Relaxed surfaces of C3Mo6ZnGa5 (Cmc21)

Miller indices refer to the conventional cell with roughly a = 9.1 Å, b = 5.3 Å, c = 18.0 Å. A slab's termination, or an adsorbate's site, needn't be the most stable one. Unless it was free, the lattice is the bulk crystal's, which may come from another functional.

A (001) slab (6 C, 10 Ga, 12 Mo and 2 Zn atoms), relaxed in r2SCAN with the first 15 atoms held:
30
Lattice="5.248 0 0 2.624 4.5429 0 0 0 30.2884" pbc="T T F"
Zn 3.497 0 6.104
Ga 0.871 1.497 6.054
Ga 3.495 3.046 6.054
Mo 1.726 0 8.192
Mo 4.384 1.536 8.182
Mo 1.76 3.007 8.182
C 5.239 0 9.371
C 2.627 1.508 9.372
C 5.251 3.035 9.372
Mo 3.501 0 10.549
Mo 6.12 1.517 10.553
Mo 3.496 3.026 10.553
Ga 1.752 0 12.678
Ga 4.372 1.513 12.674
Ga 6.996 3.03 12.674
Zn 1.73 0 15.104
Ga 4.359 1.511 15.136
Ga 6.983 3.032 15.136
Mo 3.492 0 17.26
Mo 6.103 1.536 17.26
Mo 3.479 3.007 17.26
C 5.235 0 18.405
C 2.609 1.513 18.443
C 5.233 3.03 18.443
Mo 1.706 0 19.607
Mo 4.373 1.491 19.622
Mo 6.997 3.052 19.622
Ga 3.269 0 21.782
Ga 6.215 1.681 21.78
Ga 3.591 2.862 21.78

A (001) slab with F added as an adsorbate (18 C, 1 F, 30 Ga, 36 Mo and 6 Zn atoms), relaxed in r2SCAN with the first 45 atoms held:
91
Lattice="0 9.0859 0 -7.8721 -4.5429 0 0 0 30.2884" pbc="T T F"
Ga -7.001 -3.046 6.054
Ga -4.377 -1.497 6.054
Zn -6.999 0 6.104
Zn -1.751 0 6.104
Ga -4.377 1.497 6.054
Ga -7.001 3.046 6.054
Ga -1.753 3.046 6.054
Zn -4.375 4.543 6.104
Ga -1.753 6.04 6.054
Mo -6.112 -1.536 8.182
Mo -3.522 0 8.192
Mo -6.112 1.536 8.182
Mo -0.864 1.536 8.182
Mo -3.488 3.007 8.182
Mo -6.146 4.543 8.192
Mo -0.898 4.543 8.192
Mo -3.488 6.079 8.182
Mo -0.864 7.55 8.182
C -7.869 -1.508 9.372
C -2.621 -1.508 9.372
C -5.257 0 9.371
C -0.009 0 9.371
C -7.869 1.508 9.372
C -2.621 1.508 9.372
C -5.245 3.035 9.372
C -2.633 4.543 9.371
C -5.245 6.051 9.372
Mo -6.995 0 10.549
Mo -1.747 0 10.549
Mo -4.371 4.543 10.549
Mo -7 -3.026 10.553
Mo -4.376 -1.517 10.553
Mo -4.376 1.517 10.553
Mo -7 3.026 10.553
Mo -1.752 3.026 10.553
Mo -1.752 6.06 10.553
Ga -6.124 -1.513 12.674
Ga -3.496 0 12.678
Ga -6.124 1.513 12.674
Ga -0.876 1.513 12.674
Ga -3.5 3.03 12.674
Ga -6.12 4.543 12.678
Ga -0.872 4.543 12.678
Ga -3.5 6.056 12.674
Ga -0.876 7.573 12.674
Ga -6.145 -1.545 15.15
Zn -3.482 -0.028 15.106
Ga -6.149 1.52 15.137
Ga -0.839 1.514 15.15
Ga -3.494 3.053 15.136
Zn -0.872 4.538 15.102
Zn -6.143 4.573 15.119
Ga -3.516 6.049 15.133
Ga -0.862 7.581 15.134
Mo -4.387 1.535 17.19
Mo -7.003 -3.025 17.338
Mo -4.407 -1.566 17.253
Mo -7.001 -0.031 17.257
Mo -1.691 0.001 17.256
Mo -7.023 3.044 17.271
Mo -1.725 3.014 17.258
Mo -4.379 4.57 17.272
Mo -1.759 6.072 17.273
C -2.629 -1.511 18.406
C -5.257 -0.019 18.357
C -2.607 1.511 18.361
C -5.261 3.046 18.386
C -2.624 4.543 18.416
C -0.004 6.056 18.418
C -7.863 -4.53 18.544
C -5.269 -3.031 18.54
C -7.864 -1.535 18.521
Mo -3.512 0.018 19.487
Mo -6.098 1.505 19.525
Mo -3.508 3.002 19.528
Mo -0.883 4.552 19.624
Mo -6.097 -1.457 19.739
Mo -0.941 1.518 19.742
Mo -3.482 6.064 19.653
Mo -0.894 7.556 19.659
Mo -6.094 4.487 19.759
Ga -6.998 -3.026 21.719
Ga -4.242 -1.332 21.725
Ga -1.981 -0.023 21.726
Ga -4.36 1.489 21.738
Ga -6.975 2.806 21.737
Ga -4.198 4.422 21.749
Ga -6.963 0.198 21.764
Ga -1.945 3.094 21.756
Ga -1.725 5.977 21.785
F -7.003 -3.007 23.48

A (001) slab with F added as an adsorbate (18 C, 1 F, 30 Ga, 36 Mo and 6 Zn atoms), relaxed in r2SCAN with the first 45 atoms held:
91
Lattice="0 9.0859 0 -7.8721 -4.5429 0 0 0 30.2884" pbc="T T F"
Ga -6.894 -2.871 6.007
Ga -4.27 -1.672 6.007
Ga -7.196 0 6.004
Ga -1.948 0 6.004
Ga -4.27 1.672 6.007
Ga -6.894 2.871 6.007
Ga -1.646 2.871 6.007
Ga -4.572 4.543 6.004
Ga -1.646 6.215 6.007
Mo -6.11 -1.493 8.164
Mo -3.523 0 8.176
Mo -6.11 1.493 8.164
Mo -0.862 1.493 8.164
Mo -3.486 3.05 8.164
Mo -6.147 4.543 8.176
Mo -0.899 4.543 8.176
Mo -3.486 6.036 8.164
Mo -0.862 7.593 8.164
C -5.249 -3.03 9.345
C -2.625 -1.513 9.345
C -2.625 1.513 9.345
C -5.249 3.03 9.345
C -0.001 3.03 9.345
C -0.001 6.056 9.345
C -7.871 -4.543 9.373
C -5.247 0 9.373
C -2.623 4.543 9.373
Mo -7.006 -3.015 10.525
Mo -4.382 -1.528 10.525
Mo -6.983 0 10.525
Mo -1.735 0 10.525
Mo -4.382 1.528 10.525
Mo -7.006 3.015 10.525
Mo -1.758 3.015 10.525
Mo -4.359 4.543 10.525
Mo -1.758 6.07 10.525
Ga -6.123 -1.513 12.648
Ga -6.123 1.513 12.648
Ga -0.875 1.513 12.648
Ga -3.499 3.03 12.648
Ga -3.499 6.056 12.648
Ga -0.875 7.573 12.648
Zn -3.497 0 12.678
Zn -6.121 4.543 12.678
Zn -0.873 4.543 12.678
Ga -6.107 -1.513 15.119
Ga -3.508 -0.015 15.113
Ga -6.123 1.513 15.112
Ga -0.871 1.491 15.11
Ga -3.518 3.031 15.109
Ga -6.123 4.542 15.108
Ga -0.858 4.56 15.104
Ga -3.505 6.071 15.119
Ga -0.874 7.575 15.112
Mo -6.989 -3.038 17.232
Mo -6.977 0.001 17.237
Mo -1.754 -0.023 17.239
Mo -4.391 1.506 17.233
Mo -1.752 3.022 17.188
Mo -4.385 4.554 17.232
Mo -1.751 6.073 17.232
Mo -4.377 -1.519 17.266
Mo -7.002 3.022 17.256
C -7.854 -1.519 18.373
C -7.867 1.509 18.432
C -2.637 1.495 18.373
C -5.251 3.031 18.426
C -2.632 4.558 18.368
C -0.008 9.077 18.431
C -2.628 -1.514 18.462
C -5.253 -0.007 18.463
C -5.245 6.055 18.456
Mo -0.89 1.548 19.548
Mo -3.463 3.021 19.54
Mo -0.901 4.51 19.539
Mo -6.107 1.535 19.645
Mo -6.148 4.544 19.629
Mo -0.866 7.541 19.648
Mo -6.135 -1.538 19.656
Mo -3.511 0.014 19.65
Mo -3.481 6.052 19.652
Ga -7.147 -2.997 21.7
Ga -4.376 -1.515 21.677
Zn -7.13 -0.035 21.675
Zn -1.713 0.122 21.683
Ga -4.246 1.615 21.697
Ga -1.761 3.034 21.746
Zn -4.293 4.438 21.678
Ga -1.736 5.87 21.698
Ga -6.996 3.052 21.751
F -4.361 -1.515 23.449

A (001) slab with F added as an adsorbate (18 C, 1 F, 30 Ga, 36 Mo and 6 Zn atoms), relaxed in r2SCAN with the first 45 atoms held:
91
Lattice="0 9.0859 0 -7.8721 -4.5429 0 0 0 30.2884" pbc="T T F"
Ga -7.001 -3.046 6.054
Ga -4.377 -1.497 6.054
Zn -6.999 0 6.104
Zn -1.751 0 6.104
Ga -4.377 1.497 6.054
Ga -7.001 3.046 6.054
Ga -1.753 3.046 6.054
Zn -4.375 4.543 6.104
Ga -1.753 6.04 6.054
Mo -6.112 -1.536 8.182
Mo -3.522 0 8.192
Mo -6.112 1.536 8.182
Mo -0.864 1.536 8.182
Mo -3.488 3.007 8.182
Mo -6.146 4.543 8.192
Mo -0.898 4.543 8.192
Mo -3.488 6.079 8.182
Mo -0.864 7.55 8.182
C -7.869 -1.508 9.372
C -2.621 -1.508 9.372
C -5.257 0 9.371
C -0.009 0 9.371
C -7.869 1.508 9.372
C -2.621 1.508 9.372
C -5.245 3.035 9.372
C -2.633 4.543 9.371
C -5.245 6.051 9.372
Mo -6.995 0 10.549
Mo -1.747 0 10.549
Mo -4.371 4.543 10.549
Mo -7 -3.026 10.553
Mo -4.376 -1.517 10.553
Mo -4.376 1.517 10.553
Mo -7 3.026 10.553
Mo -1.752 3.026 10.553
Mo -1.752 6.06 10.553
Ga -6.124 -1.513 12.674
Ga -3.496 0 12.678
Ga -6.124 1.513 12.674
Ga -0.876 1.513 12.674
Ga -3.5 3.03 12.674
Ga -6.12 4.543 12.678
Ga -0.872 4.543 12.678
Ga -3.5 6.056 12.674
Ga -0.876 7.573 12.674
Ga -6.097 -1.509 15.134
Zn -3.535 0 15.113
Ga -6.097 1.509 15.134
Ga -0.885 1.525 15.133
Zn -6.09 4.543 15.106
Zn -0.872 4.543 15.107
Ga -0.885 7.561 15.133
Ga -3.519 3.034 15.154
Ga -3.519 6.051 15.154
Mo -6.97 -2.998 17.242
Mo -1.749 0 17.216
Mo -6.97 2.998 17.242
Mo -1.782 3.029 17.245
Mo -1.782 6.057 17.245
Mo -4.383 -1.533 17.302
Mo -6.94 0 17.265
Mo -4.383 1.533 17.302
Mo -4.363 4.543 17.307
C -7.868 4.543 18.326
C -7.87 -1.495 18.383
C -7.87 1.495 18.383
C -2.632 1.529 18.431
C -2.632 7.557 18.431
C -5.236 0 18.5
C -5.231 3.026 18.505
C -2.649 4.543 18.476
C -5.231 6.06 18.505
Mo -0.849 1.512 19.509
Mo -0.849 7.574 19.509
Mo -3.439 0 19.645
Mo -6.188 4.543 19.607
Mo -0.878 4.543 19.565
Mo -6.156 -1.52 19.693
Mo -6.156 1.52 19.693
Mo -3.465 3.027 19.745
Mo -3.465 6.058 19.745
Ga -4.353 -1.43 21.693
Ga -1.569 0 21.679
Ga -4.353 1.43 21.693
Ga -7.151 -3 21.761
Ga -7.275 0 21.769
Ga -1.581 2.947 21.761
Ga -7.151 3 21.761
Ga -4.57 4.543 21.781
Ga -1.581 6.139 21.761
F -4.569 0 23.086

A (001) slab (18 C, 30 Ga, 36 Mo and 6 Zn atoms), relaxed in r2SCAN with the first 45 atoms held:
90
Lattice="0 9.0859 0 -7.8721 -4.5429 0 0 0 30.2884" pbc="T T F"
Ga -7.001 -3.046 6.054
Ga -4.377 -1.497 6.054
Zn -6.999 0 6.104
Zn -1.751 0 6.104
Ga -4.377 1.497 6.054
Ga -7.001 3.046 6.054
Ga -1.753 3.046 6.054
Zn -4.375 4.543 6.104
Ga -1.753 6.04 6.054
Mo -6.112 -1.536 8.182
Mo -3.522 0 8.192
Mo -6.112 1.536 8.182
Mo -0.864 1.536 8.182
Mo -3.488 3.007 8.182
Mo -6.146 4.543 8.192
Mo -0.898 4.543 8.192
Mo -3.488 6.079 8.182
Mo -0.864 7.55 8.182
C -7.869 -1.508 9.372
C -2.621 -1.508 9.372
C -5.257 0 9.371
C -0.009 0 9.371
C -7.869 1.508 9.372
C -2.621 1.508 9.372
C -5.245 3.035 9.372
C -2.633 4.543 9.371
C -5.245 6.051 9.372
Mo -6.995 0 10.549
Mo -1.747 0 10.549
Mo -4.371 4.543 10.549
Mo -7 -3.026 10.553
Mo -4.376 -1.517 10.553
Mo -4.376 1.517 10.553
Mo -7 3.026 10.553
Mo -1.752 3.026 10.553
Mo -1.752 6.06 10.553
Ga -6.124 -1.513 12.674
Ga -3.496 0 12.678
Ga -6.124 1.513 12.674
Ga -0.876 1.513 12.674
Ga -3.5 3.03 12.674
Ga -6.12 4.543 12.678
Ga -0.872 4.543 12.678
Ga -3.5 6.056 12.674
Ga -0.876 7.573 12.674
Ga -6.136 -1.544 15.14
Zn -3.495 -0.002 15.108
Ga -6.137 1.546 15.139
Ga -0.841 1.509 15.14
Ga -3.52 3.057 15.139
Zn -6.123 4.545 15.127
Zn -0.873 4.543 15.096
Ga -3.519 6.029 15.139
Ga -0.841 7.577 15.14
Mo -4.406 -1.572 17.228
Mo -6.989 0 17.247
Mo -1.682 0 17.23
Mo -4.405 1.57 17.225
Mo -1.753 3.02 17.246
Mo -1.754 6.067 17.247
Mo -6.99 -3.042 17.315
Mo -6.991 3.045 17.314
Mo -4.39 4.545 17.314
C -5.246 -0.001 18.344
C -2.624 1.513 18.345
C -7.865 -1.527 18.434
C -2.624 -1.514 18.351
C -7.865 1.527 18.432
C -2.638 4.543 18.43
C -5.261 3.051 18.532
C -7.848 4.544 18.54
C -5.262 6.038 18.538
Mo -3.498 -0.001 19.45
Mo -6.105 -1.463 19.633
Mo -6.103 1.467 19.623
Mo -0.927 1.526 19.634
Mo -3.468 2.988 19.624
Mo -0.875 4.543 19.58
Mo -3.469 6.094 19.632
Mo -0.922 7.563 19.636
Mo -6.121 4.542 19.876
Ga -4.274 -1.347 21.698
Ga -1.946 -0.001 21.698
Ga -4.28 1.351 21.698
Ga -7.147 -2.764 21.778
Ga -7.087 0.016 21.807
Ga -7.14 2.765 21.771
Ga -1.715 3.114 21.806
Ga -4.074 4.537 21.77
Ga -1.702 5.961 21.797
